Relaxed point defects in HfTa3C4 (Pm-3m)

Each is one defect in a periodic cell, named by the atoms that it adds and removes. Nearby atoms may have rearranged, and its site needn't be the most stable one. Unless it was free, the lattice is the bulk crystal's, which may come from another functional.

One interstitial H atom (C16HHf4Ta12), relaxed in r2SCAN with the lattice free:
33
Lattice="-4.5271 -4.5126 -4.5131 -4.5126 -4.5271 4.5132 -4.4977 4.4977 4.4987" pbc="T T T"
C -4.547 -4.534 -2.242
Ta -4.589 -2.401 -2.215
C -2.289 -2.254 -2.248
Ta -6.806 -6.777 0.031
C -6.799 -4.53 0.012
Ta -6.792 -2.287 0.003
C -4.536 -2.277 0.003
Ta -2.277 -2.266 -0.019
Hf -9.03 -0.024 -0.002
C -6.78 -0.016 -0.009
Hf -4.529 -0.014 0.002
C -2.266 -0.007 0.003
H -8.41 -5.173 1.671
Ta -4.511 -2.261 2.247
Ta -6.777 -0.039 2.243
C -4.529 -0.014 2.244
Ta -2.282 -0.032 2.247
Ta -4.504 2.235 2.243
C -9.088 -4.495 2.278
Ta -6.655 -4.481 2.298
C -4.521 -4.523 2.271
C -6.781 -2.275 2.26
C -2.268 -2.275 2.264
Ta -9.052 -2.229 2.254
C -2.268 2.239 2.26
C -9.039 -2.29 4.504
Ta -6.769 -2.278 4.516
C -4.526 -2.271 4.526
Hf -9.031 -0.04 4.511
C -6.782 -0.022 4.507
Hf -4.549 0.007 4.454
C -4.521 2.239 4.507
Ta -6.826 -0.018 6.768
